Relaxed point defects in Fe2Mn3GeSi2 (Cmcm)

Each is one defect in a periodic cell, named by the atoms that it adds and removes. Nearby atoms may have rearranged, and its site needn't be the most stable one. Unless it was free, the lattice is the bulk crystal's, which may come from another functional.

One interstitial H atom (Fe12Ge6HMn18Si12, net moment 78.7 μB), relaxed in r2SCAN with the lattice free:
49
Lattice="-6.0516 -3.4978 -4.748 -12.1033 0 0 -24.2066 0.0052 -14.2475" pbc="T T T"
Ge -36.31 -2.767 -17.825
Mn -31.747 -2.693 -15.45
Mn -28.769 -2.693 -15.45
Mn -36.31 -1.621 -15.452
Si -33.882 -1.417 -15.451
Si -26.633 -1.417 -15.451
Ge -24.206 -2.768 -13.075
Si -32.692 -2.077 -13.083
Si -27.824 -2.077 -13.083
Mn -30.258 -1.879 -13.08
Mn -25.689 -0.806 -13.075
Mn -22.724 -0.806 -13.075
Fe -28.192 -0.003 -11.889
Fe -20.221 -0.003 -11.889
Mn -19.642 -2.696 -10.7
Mn -16.667 -2.696 -10.7
Mn -24.206 -1.626 -10.7
Si -26.635 -1.421 -10.703
Si -21.778 -1.421 -10.703
Ge -18.155 -0.726 -10.698
Fe -28.19 -0.001 -9.516
Fe -20.222 -0.001 -9.516
Ge -24.206 -2.778 -8.333
Si -20.584 -2.082 -8.327
Si -15.725 -2.082 -8.327
Mn -18.155 -1.878 -8.33
Mn -25.692 -0.807 -8.329
Mn -22.721 -0.807 -8.329
H -24.206 -0.004 -7.149
Fe -20.226 -0.003 -7.141
Fe -16.083 -0.003 -7.141
Mn -19.638 -2.698 -5.955
Mn -16.672 -2.698 -5.955
Ge -18.155 -0.736 -5.956
Mn -12.103 -1.626 -5.949
Si -14.537 -1.427 -5.947
Si -9.669 -1.427 -5.947
Fe -16.087 -0.004 -4.766
Fe -8.119 -0.005 -4.766
Si -15.727 -2.086 -3.579
Si -8.479 -2.086 -3.579
Mn -6.051 -1.883 -3.578
Mn -13.592 -0.811 -3.58
Mn -10.614 -0.811 -3.58
Fe -16.089 -0.002 -2.392
Fe -8.117 -0.002 -2.392
Ge -6.051 -0.737 -1.205
Fe -8.119 -0.006 -0.017
Fe -3.984 -0.006 -0.017
